Relaxed structures from a DFT study of interstitial F in amorphous In-Ga-Zn oxide (In:Ga:Zn = 1:1:2)

They can include metastable forms and reference structures, such as a clean host or a free molecule. Learned potentials proposed many of the starting structures, and made any amorphous part.

A periodic cell (FGa18In18O90Zn36, charge -1), relaxed in r2SCAN:
163
Lattice="12.7859 0 0 0 12.7859 0 0 0 12.7859" pbc="T T T"
O 12.23 4.555 0.038
O 5.96 6.319 0.018
O 11.043 7.571 0.043
F 2.131 3.386 0.237
Ga 12.708 8.42 0.207
In 4.881 10.283 0.168
Zn 11.106 11.44 0.282
O 2.881 5.961 0.432
O 12.711 10.272 0.447
O 4.895 12.342 0.521
In 11.474 2.236 0.614
Zn 8.469 3.145 0.613
O 6.878 9.667 0.685
Zn 7.236 7.658 0.769
O 9.675 10.21 0.75
In 10.458 5.555 0.917
O 6.628 2.618 0.963
O 7.948 12.587 1.017
In 1.025 5.404 1.182
O 1.565 0.015 1.251
O 11.158 0.259 1.363
Ga 1.306 10.999 1.402
Zn 6.309 0.691 1.515
O 3.057 10.362 1.465
Ga 8.116 10.843 1.495
O 10.079 3.47 1.618
O 8.921 6.997 1.641
O 0.747 7.536 1.551
In 4.469 6.506 1.669
Zn 10.07 8.563 1.65
O 0.143 2.443 2.134
Zn 4.073 11.928 2.429
O 11.824 5.582 2.484
O 4.697 4.63 2.551
O 6.258 7.309 2.562
Zn 6.258 3.548 2.858
Ga 10.955 0.341 3.143
In 1.434 1.052 3.079
O 1.604 4.69 3.073
O 0.948 10.371 3.137
O 5.556 0.204 3.247
O 3.207 2.143 3.209
Zn 7.936 6.252 3.171
Zn 12.4 7.258 3.177
Zn 12.439 3.874 3.283
O 7.919 4.378 3.3
O 3.244 7.351 3.263
O 11.13 8.684 3.252
O 7.98 10.273 3.265
Ga 3.283 3.927 3.427
In 2.948 9.376 3.409
O 4.959 10.173 3.432
Zn 9.588 3.483 3.529
O 9.556 1.417 3.659
Ga 12.109 10.069 3.925
O 10.746 11.41 3.911
O 2.852 12.463 3.961
In 6.344 8.698 4.073
O 12.439 0.76 4.192
Zn 2.103 6.208 4.315
Ga 4.334 1.165 4.484
O 5.599 2.652 4.548
Ga 9.091 10.809 4.595
Zn 6.035 11.543 4.642
O 11.101 3.891 4.673
O 8.078 7.376 4.808
O 0.337 6.671 4.961
O 3.177 4.715 5.177
Ga 8.905 1.135 5.318
O 2.896 9.641 5.5
O 8.241 12.247 5.509
Zn 11.606 5.487 5.588
O 12.55 9.621 5.662
O 6.773 9.966 5.692
Zn 3.028 11.569 5.709
O 5.148 7.469 5.808
O 4.884 12.509 5.84
Ga 12.168 1.088 5.948
O 8.124 2.66 5.947
O 3.345 1.756 6.01
Ga 6.34 3.137 6.125
Zn 9.389 8.079 6.115
Zn 4.513 5.642 6.232
Zn 7.053 6.548 6.21
O 9.686 10.007 6.157
O 10.39 1.363 6.511
O 6.327 4.896 6.646
Ga 3.788 8.505 6.617
O 11.003 7.182 6.709
In 0.395 7.922 6.67
O 0.551 2.23 6.798
In 2.525 3.427 6.838
Zn 9.573 3.4 6.884
O 12.71 12.426 6.89
In 11.61 10.739 7.105
O 2.381 7.455 7.191
O 10.971 4.538 7.275
Zn 8.487 11.376 7.314
Ga 6.571 9.283 7.38
In 4.33 0.702 7.631
O 1.03 4.751 7.563
O 7.755 7.823 7.567
O 2.654 11.925 7.626
O 5.755 2.363 7.737
O 3.816 4.887 7.945
Zn 1.295 0.675 7.978
O 4.83 9.23 7.965
In 12.432 3.39 8.315
O 10.215 11.563 8.39
O 0.31 9.868 8.468
O 7.954 0.307 8.601
In 10.012 0.851 8.599
O 2.787 2.004 8.576
In 11.023 6.161 8.607
O 7.342 10.46 8.555
O 9.149 2.812 8.799
In 2.152 6.001 8.783
O 0.097 7.139 8.786
Ga 1.736 11.007 8.988
O 11.822 1.568 9.237
In 7.139 2.149 9.249
Zn 5.247 4.834 9.21
O 5.128 12.446 9.292
Zn 7.812 7.284 9.424
Zn 4.559 10.467 9.45
Ga 6.935 11.888 9.745
Ga 12.573 8.685 9.815
O 1.06 12.525 9.76
O 9.431 6.19 9.865
O 6.21 6.312 9.942
O 11.57 4.404 9.968
O 10.794 8.999 10.085
O 2.804 10.035 10.068
Zn 10.127 10.825 10.232
Ga 3.066 2.649 10.257
O 1.856 4.101 10.334
O 3.23 6.681 10.397
Ga 12.447 0.484 10.636
O 7.264 3.774 10.585
In 9.554 3.907 10.597
O 4.537 3.738 10.797
O 8.411 11.531 10.947
O 5.807 10.68 10.982
O 6.654 1.075 11.092
Zn 5.059 7.197 11.213
Zn 2.635 8.429 11.197
O 11.164 12.139 11.238
Zn 0.203 3.826 11.262
Zn 9.895 7.701 11.281
O 7.999 8.05 11.298
O 0.719 8.316 11.329
Zn 4.845 0.179 11.39
O 3.269 1.287 11.443
Zn 3.17 5.026 11.636
Zn 7.23 5.532 11.575
Zn 7.557 9.869 11.563
O 0.116 1.814 11.845
Zn 5.974 2.881 11.91
Zn 8.49 0.455 12.039
O 9.596 2.115 11.971
O 4.195 8.479 12.336
O 8.926 4.915 12.361
Zn 1.888 1.42 12.771

A periodic cell (FGa18In18O90Zn36, charge -1), relaxed in HSE06:
163
Lattice="12.7859 0 0 0 12.7859 0 0 0 12.7859" pbc="T T T"
O 12.285 4.637 0.037
O 5.965 6.322 0.029
O 11.043 7.583 0.033
Ga 12.709 8.419 0.187
In 4.88 10.28 0.182
F 2.174 3.346 0.254
Zn 11.123 11.42 0.29
O 2.919 5.945 0.444
O 12.732 10.262 0.458
O 4.887 12.326 0.537
In 11.458 2.182 0.626
Zn 8.481 3.162 0.616
O 6.874 9.672 0.682
Zn 7.237 7.663 0.778
O 9.677 10.207 0.759
In 10.485 5.562 0.898
O 6.64 2.604 0.963
O 7.941 12.573 1.018
In 1.052 5.446 1.182
O 1.573 12.784 1.267
O 11.16 0.232 1.387
Ga 1.316 10.981 1.427
Zn 6.307 0.676 1.524
O 0.744 7.541 1.533
O 3.065 10.349 1.485
Ga 8.122 10.836 1.495
O 10.116 3.469 1.594
O 8.928 6.995 1.629
In 4.487 6.475 1.696
Zn 10.079 8.558 1.655
O 0.122 2.42 2.133
Zn 4.051 11.942 2.43
O 11.8 5.6 2.489
O 4.695 4.62 2.583
O 6.256 7.314 2.57
Zn 6.261 3.535 2.866
In 1.428 1.052 3.074
O 1.6 4.696 3.054
Ga 10.974 0.334 3.165
O 3.185 2.144 3.23
Zn 12.423 3.885 3.242
O 7.933 4.374 3.242
Zn 7.949 6.253 3.166
O 3.233 7.343 3.248
Zn 12.402 7.265 3.167
O 0.96 10.347 3.154
O 5.539 0.203 3.252
O 11.145 8.697 3.252
O 8.004 10.273 3.267
Ga 3.265 3.923 3.431
In 2.975 9.361 3.414
O 4.974 10.155 3.432
Zn 9.595 3.476 3.507
O 9.574 1.409 3.663
Ga 12.121 10.066 3.943
O 10.765 11.409 3.935
O 2.838 12.474 3.964
In 6.377 8.711 4.062
O 12.454 0.767 4.207
Zn 2.093 6.201 4.312
Ga 4.326 1.167 4.489
O 5.609 2.632 4.55
Ga 9.102 10.819 4.601
Zn 5.999 11.534 4.641
O 11.098 3.895 4.658
O 8.071 7.379 4.805
O 0.331 6.672 4.961
O 3.148 4.706 5.179
Ga 8.918 1.142 5.317
O 2.917 9.644 5.489
O 8.27 12.255 5.516
Zn 11.585 5.486 5.576
O 12.542 9.614 5.685
O 6.771 9.969 5.687
Zn 3.013 11.573 5.711
O 5.126 7.465 5.809
O 4.866 12.517 5.839
O 8.139 2.667 5.933
Ga 12.178 1.099 5.959
O 3.357 1.778 6.022
Ga 6.354 3.129 6.118
Zn 9.376 8.085 6.123
Zn 4.513 5.623 6.205
Zn 7.019 6.578 6.21
O 9.692 10.009 6.16
O 10.4 1.376 6.511
O 6.324 4.894 6.579
Ga 3.781 8.506 6.618
O 10.983 7.159 6.704
In 0.367 7.905 6.665
O 0.552 2.234 6.823
In 2.531 3.429 6.859
Zn 9.582 3.397 6.893
O 12.702 12.431 6.891
In 11.613 10.751 7.11
O 2.355 7.48 7.196
O 10.991 4.528 7.283
Zn 8.495 11.378 7.316
Ga 6.562 9.3 7.376
In 4.339 0.717 7.62
O 1.046 4.735 7.606
O 7.734 7.836 7.568
O 2.643 11.937 7.626
O 5.783 2.361 7.734
O 3.813 4.903 7.936
Zn 1.308 0.683 7.978
O 4.827 9.231 7.959
In 12.434 3.39 8.332
O 10.221 11.583 8.381
O 0.288 9.892 8.484
O 7.326 10.482 8.545
O 7.969 0.328 8.61
In 10.012 0.864 8.583
O 2.813 2.007 8.579
In 11.018 6.147 8.603
O 9.145 2.82 8.803
In 2.158 6.019 8.765
O 0.07 7.149 8.77
Ga 1.717 11.025 8.984
O 11.801 1.577 9.25
Zn 5.2 4.844 9.243
O 5.139 12.451 9.249
In 7.144 2.157 9.253
Zn 7.804 7.274 9.42
Zn 4.555 10.493 9.43
Ga 6.937 11.913 9.733
Ga 12.556 8.691 9.806
O 1.049 12.543 9.758
O 9.436 6.198 9.851
O 11.558 4.389 9.977
O 6.208 6.293 9.957
O 2.799 10.052 10.036
O 10.787 9.012 10.087
Zn 10.127 10.843 10.224
Ga 3.069 2.625 10.27
O 1.853 4.059 10.358
O 3.214 6.661 10.393
Ga 12.434 0.488 10.636
O 7.284 3.749 10.616
In 9.557 3.889 10.607
O 4.537 3.717 10.802
O 8.403 11.531 10.935
O 5.78 10.742 10.991
O 6.645 1.059 11.071
Zn 5.053 7.182 11.233
Zn 2.634 8.445 11.151
O 11.179 12.128 11.249
Zn 0.192 3.817 11.283
Zn 9.882 7.718 11.272
O 7.986 8.07 11.277
O 0.715 8.33 11.31
Zn 4.848 0.133 11.386
O 3.275 1.251 11.435
Zn 7.521 9.883 11.55
Zn 3.143 5.002 11.639
Zn 7.237 5.526 11.581
O 0.097 1.805 11.864
Zn 5.975 2.854 11.913
Zn 8.47 0.448 12.038
O 9.597 2.104 11.978
O 4.194 8.518 12.282
O 8.954 4.92 12.351
Zn 1.893 1.397 12.768
